Relaxed crystal structures

Nb3Fe5Co3Al (P3m1), relaxed in r2SCAN:
{"group": "P3m1", "cell": {"a": 4.838, "c": 7.752}, "sites": [["Nb", "1a", 0, 0, 0], ["Nb", "1a", 0, 0, 0.3809], ["Nb", "1b", "1/3", "2/3", 0.5062], ["Fe", "1c", "2/3", "1/3", 0.426], ["Fe", "1c", "2/3", "1/3", 0.9483], ["Fe", "3d", 0.8344, 0.1656, 0.6913], ["Co", "3d", 0.4939, 0.5061, 0.1881], ["Al", "1b", "1/3", "2/3", 0.8822]]}
